Relaxed crystal structures

NiB3 (I4/mmm), relaxed in r2SCAN:
{"group": "I4/mmm", "cell": {"a": 3.036, "c": 12.629}, "sites": [["Ni", "4e", 0, 0, 0.1859], ["B", "4e", 0, 0, 0.3553], ["B", "8g", 0, 0.5, 0.0673]]}

NiB3 (Fmmm), relaxed in r2SCAN:
{"group": "Fmmm", "cell": {"a": 4.836, "b": 9.015, "c": 11.247}, "sites": [["Ni", "16m", 0, 0.1453, 0.1928], ["B", "16m", 0, 0.0993, 0.3675], ["B", "16n", 0.2037, 0, 0.078], ["B", "16o", 0.1777, 0.3358, 0]]}

LiNiB6 (Cmce), no spin, relaxed in r2SCAN:
{"group": "Cmce", "cell": {"a": 5.531, "b": 10.512, "c": 8.841}, "sites": [["Ni", "8f", 0, 0.1616, 0.3526], ["Li", "8f", 0, 0.1684, 0.658], ["B", "8f", 0, 0.1223, 0.1219], ["B", "8f", 0, 0.155, 0.9247], ["B", "16g", 0.1655, 0.0218, 0.8351], ["B", "16g", 0.2541, 0.0831, 0.0169]]}

NiB3 (P21), relaxed in r2SCAN:
{"group": "P2_1", "cell": {"a": 5.007, "b": 4.891, "c": 25.225, "beta": 93.28}, "sites": [["Ni", "2a", 0.8794, 0.668, 0.328], ["Ni", "2a", 0.0347, 0.1509, 0.3339], ["Ni", "2a", 0.3878, 0.8035, 0.3262], ["Ni", "2a", 0.5504, 0.2867, 0.3366], ["Ni", "2a", 0.894, 0.3064, 0.418], ["Ni", "2a", 0.0557, 0.8033, 0.4157], ["Ni", "2a", 0.3895, 0.1411, 0.4175], ["Ni", "2a", 0.5513, 0.6419, 0.4148], ["Ni", "2a", 0.9182, 0.6408, 0.4992], ["Ni", "2a", 0.4196, 0.8029, 0.4995], ["B", "2a", 0.7163, -0.0291, 0.3785], ["B", "2a", 0.2111, 0.4797, 0.3731], ["B", "2a", 0.7362, -0.0273, 0.4581], ["B", "2a", 0.2372, 0.4735, 0.4586], ["B", "2a", 0.2183, 0.4675, 0.295], ["B", "2a", 0.5458, 0.5299, 0.2755], ["B", "2a", 0.6187, 0.5443, 0.067], ["B", "2a", 0.9499, 0.5425, 0.0727], ["B", "2a", 0.4662, 0.7178, 0.1175], ["B", "2a", 0.4649, 0.3624, 0.1155], ["B", "2a", 0.1026, 0.7233, 0.0236], ["B", "2a", 0.103, 0.3675, 0.0225], ["B", "2a", 0.1662, 0.5386, 0.1313], ["B", "2a", 0.4024, 0.5472, 0.0084], ["B", "2a", 0.1461, 0.8377, 0.0915], ["B", "2a", 0.1481, 0.2468, 0.0896], ["B", "2a", 0.4208, 0.8392, 0.0502], ["B", "2a", 0.4221, 0.2494, 0.0483], ["B", "2a", 0.1855, 0.0436, 0.2084], ["B", "2a", 0.515, 0.048, 0.2113], ["B", "2a", 0.0309, 0.2497, 0.254], ["B", "2a", 0.0307, 0.8839, 0.262], ["B", "2a", 0.6709, 0.2174, 0.1608], ["B", "2a", 0.6718, 0.8646, 0.1637], ["B", "2a", 0.7147, 0.092, 0.273], ["B", "2a", 0.9716, 0.0398, 0.149], ["B", "2a", 0.7065, 0.3478, 0.2248], ["B", "2a", 0.7091, 0.7647, 0.2343], ["B", "2a", 0.9909, 0.3476, 0.1871], ["B", "2a", 0.9876, 0.7523, 0.1922]]}

NiB3 (C2/m), relaxed in r2SCAN:
{"group": "C2/m", "cell": {"a": 8.206, "b": 2.854, "c": 5.696, "beta": 113.72}, "sites": [["Ni", "4i", 0.6622, 0, 0.5764], ["B", "4i", 0.5624, 0, 0.9085], ["B", "4i", 0.1995, 0, 0.9096], ["B", "4i", -0.0069, 0, 0.6682]]}

NiB3 (P-1), relaxed in r2SCAN:
{"group": "P-1", "cell": {"a": 5.033, "b": 4.854, "c": 25.951, "alpha": 92.06, "beta": 91.71, "gamma": 89.97}, "sites": [["Ni", "2i", 0.751, 0.3358, 0.2979], ["Ni", "2i", 0.2077, 0.6987, 0.3073], ["Ni", "2i", 0.4182, 0.0397, 0.3721], ["Ni", "2i", 0.0515, 0.4063, 0.3764], ["Ni", "2i", 0.9062, 0.9158, 0.3749], ["Ni", "2i", 0.5545, 0.5443, 0.3814], ["Ni", "2i", 0.4079, 0.4052, 0.4607], ["Ni", "2i", 0.0754, 0.0739, 0.4592], ["Ni", "2i", 0.9105, 0.5775, 0.4594], ["Ni", "2i", 0.5699, 0.9106, 0.458], ["B", "2i", 0.1015, 0.1168, 0.3153], ["B", "2i", 0.3676, 0.3473, 0.3258], ["B", "2i", 0.6174, 0.7769, 0.324], ["B", "2i", 0.7435, 0.2322, 0.4212], ["B", "2i", 0.2334, 0.7333, 0.4208], ["B", "2i", 0.7502, 0.2497, 0.4996], ["B", "2i", 0.6092, 0.2629, 0.0651], ["B", "2i", 0.9395, 0.2645, 0.0707], ["B", "2i", 0.4481, 0.4523, 0.1127], ["B", "2i", 0.4495, 0.0956, 0.1136], ["B", "2i", 0.1, 0.4331, 0.0224], ["B", "2i", 0.0997, 0.076, 0.0225], ["B", "2i", 0.1478, 0.2765, 0.1277], ["B", "2i", 0.4005, 0.251, 0.0082], ["B", "2i", 0.1348, 0.5643, 0.0878], ["B", "2i", 0.1346, 0.9715, 0.0884], ["B", "2i", 0.4138, 0.5555, 0.0476], ["B", "2i", 0.414, 0.9636, 0.0481], ["B", "2i", 0.1531, 0.7878, 0.2027], ["B", "2i", 0.4792, 0.7887, 0.2056], ["B", "2i", 0.9761, 0.9743, 0.2533], ["B", "2i", 0.9628, 0.6154, 0.2473], ["B", "2i", 0.6481, 0.9596, 0.1586], ["B", "2i", 0.6457, 0.6047, 0.1572], ["B", "2i", 0.6679, 0.7925, 0.2614], ["B", "2i", 0.949, 0.7808, 0.1447], ["B", "2i", 0.6705, 0.1026, 0.2234], ["B", "2i", 0.668, 0.4791, 0.2205], ["B", "2i", 0.9635, 0.0805, 0.1855], ["B", "2i", 0.9612, 0.4883, 0.1828]]}

NiB3 (P-1), relaxed in r2SCAN:
{"group": "P-1", "cell": {"a": 5.002, "b": 4.862, "c": 25.477, "alpha": 92.14, "beta": 92.22, "gamma": 90.05}, "sites": [["Ni", "2i", 0.1325, 0.1326, 0.3389], ["Ni", "2i", 0.2696, 0.6442, 0.3285], ["Ni", "2i", 0.6217, 0.2924, 0.3369], ["Ni", "2i", 0.7799, 0.7675, 0.3229], ["Ni", "2i", 0.1553, 0.8111, 0.4168], ["Ni", "2i", 0.3192, 0.3194, 0.4191], ["Ni", "2i", 0.6574, 0.6557, 0.4137], ["Ni", "2i", 0.8211, 0.1524, 0.4183], ["Ni", "2i", 0.1703, 0.1691, 0.5012], ["Ni", "2i", 0.3313, 0.668, 0.5001], ["B", "2i", 0.9713, 0.4782, 0.3755], ["B", "2i", 0.4709, 0.9762, 0.3797], ["B", "2i", 0.993, 0.4909, 0.4592], ["B", "2i", 0.4926, 0.9914, 0.4588], ["B", "2i", 0.4312, 0.0145, 0.2826], ["B", "2i", 0.7842, 0.088, 0.2797], ["B", "2i", 0.9266, 0.8708, 0.2322], ["B", "2i", 0.9409, 0.2271, 0.2297], ["B", "2i", 0.2393, 0.0413, 0.2204], ["B", "2i", 0.2569, 0.7307, 0.2528], ["B", "2i", 0.2572, 0.3581, 0.261], ["B", "2i", 0.9429, 0.4149, 0.2917], ["B", "2i", 0.8906, 0.5288, 0.1357], ["B", "2i", 0.732, 0.7161, 0.1851], ["B", "2i", 0.7332, 0.3581, 0.1841], ["B", "2i", 0.4297, 0.5355, 0.1991], ["B", "2i", 0.4153, 0.8278, 0.1594], ["B", "2i", 0.4157, 0.2323, 0.1591], ["B", "2i", 0.2208, 0.5268, 0.1411], ["B", "2i", 0.3783, 0.3402, 0.092], ["B", "2i", 0.378, 0.6966, 0.0922], ["B", "2i", 0.6791, 0.5165, 0.0777], ["B", "2i", 0.6948, 0.2278, 0.118], ["B", "2i", 0.6952, 0.8204, 0.1184], ["B", "2i", 0.3347, 0.9992, 0.9972], ["B", "2i", 0.1772, 0.1879, 0.0462], ["B", "2i", 0.1767, 0.8311, 0.0465], ["B", "2i", 0.8758, 0.0128, 0.0609], ["B", "2i", 0.8609, 0.3001, 0.0202], ["B", "2i", 0.8602, 0.7082, 0.0205]]}

NiB3 (Imma), relaxed in r2SCAN:
{"group": "Imma", "cell": {"a": 6.297, "b": 9.604, "c": 8.439}, "sites": [["Ni", "4b", 0, 0, 0.5], ["Ni", "4e", 0, 0.25, 0.3478], ["Ni", "8i", 0.1964, 0.25, 0.6028], ["B", "8h", 0, 0.1173, 0.1616], ["B", "8h", 0, 0.1608, 0.94], ["B", "16j", 0.1522, 0.0423, 0.8253], ["B", "16j", 0.2214, 0.091, 0.0368]]}

NiB3 (Pnma), relaxed in r2SCAN:
{"group": "Pnma", "cell": {"a": 5.207, "b": 6.337, "c": 3.723}, "sites": [["Ni", "4c", 0.4027, 0.25, 0.1415], ["B", "4c", 0.2626, 0.25, 0.6501], ["B", "8d", 0.1912, 0.0167, 0.4073]]}

NiB3 (P21), relaxed in r2SCAN:
{"group": "P2_1", "cell": {"a": 5.03, "b": 4.826, "c": 26.05, "beta": 92.28}, "sites": [["Ni", "2a", 0.8723, 0.3846, 0.3393], ["Ni", "2a", 0.018, -0.116, 0.3293], ["Ni", "2a", 0.3814, 0.5487, 0.3432], ["Ni", "2a", 0.5389, 0.0364, 0.3363], ["Ni", "2a", 0.9073, 0.03, 0.4164], ["Ni", "2a", 0.0658, 0.533, 0.4197], ["Ni", "2a", 0.4057, -0.128, 0.4193], ["Ni", "2a", 0.5679, 0.369, 0.4207], ["Ni", "2a", 0.9212, 0.374, 0.5006], ["Ni", "2a", 0.4187, 0.5374, 0.5003], ["B", "2a", 0.7235, 0.7078, 0.3782], ["B", "2a", 0.2215, 0.1985, 0.3767], ["B", "2a", 0.7431, 0.7036, 0.4587], ["B", "2a", 0.2429, 0.2038, 0.4594], ["B", "2a", 0.219, 0.2354, 0.3054], ["B", "2a", 0.1269, 0.5514, 0.2841], ["B", "2a", 0.6128, 0.5109, 0.065], ["B", "2a", 0.9432, 0.5108, 0.0703], ["B", "2a", 0.4542, 0.6903, 0.1128], ["B", "2a", 0.4554, 0.3322, 0.113], ["B", "2a", 0.1009, 0.6896, 0.0224], ["B", "2a", 0.1011, 0.3316, 0.0224], ["B", "2a", 0.1552, 0.5105, 0.1272], ["B", "2a", 0.4013, 0.5106, 0.0082], ["B", "2a", 0.1386, 0.808, 0.0877], ["B", "2a", 0.1391, 0.2135, 0.0877], ["B", "2a", 0.4167, 0.8079, 0.0477], ["B", "2a", 0.4171, 0.2135, 0.0479], ["B", "2a", 0.1665, 0.0111, 0.201], ["B", "2a", 0.4954, 0.0102, 0.2065], ["B", "2a", 0.001, 0.1953, 0.2486], ["B", "2a", -0.0082, 0.816, 0.2472], ["B", "2a", 0.657, 0.1887, 0.1578], ["B", "2a", 0.6536, 0.8335, 0.1576], ["B", "2a", 0.6957, 0.0106, 0.2638], ["B", "2a", 0.9572, 0.0112, 0.1437], ["B", "2a", 0.6873, 0.3263, 0.2222], ["B", "2a", 0.6793, 0.6961, 0.2212], ["B", "2a", 0.972, 0.3072, 0.1822], ["B", "2a", 0.9685, 0.7135, 0.1819]]}

NiB3 (Pm-3), relaxed in r2SCAN:
{"group": "Pm-3", "cell": {"a": 6.275}, "sites": [["Ni", "8i", 0.2058, 0.2058, 0.2058], ["B", "6e", 0.3613, 0, 0], ["B", "6f", 0.2382, 0, 0.5], ["B", "12k", 0.5, 0.3596, 0.2579]]}
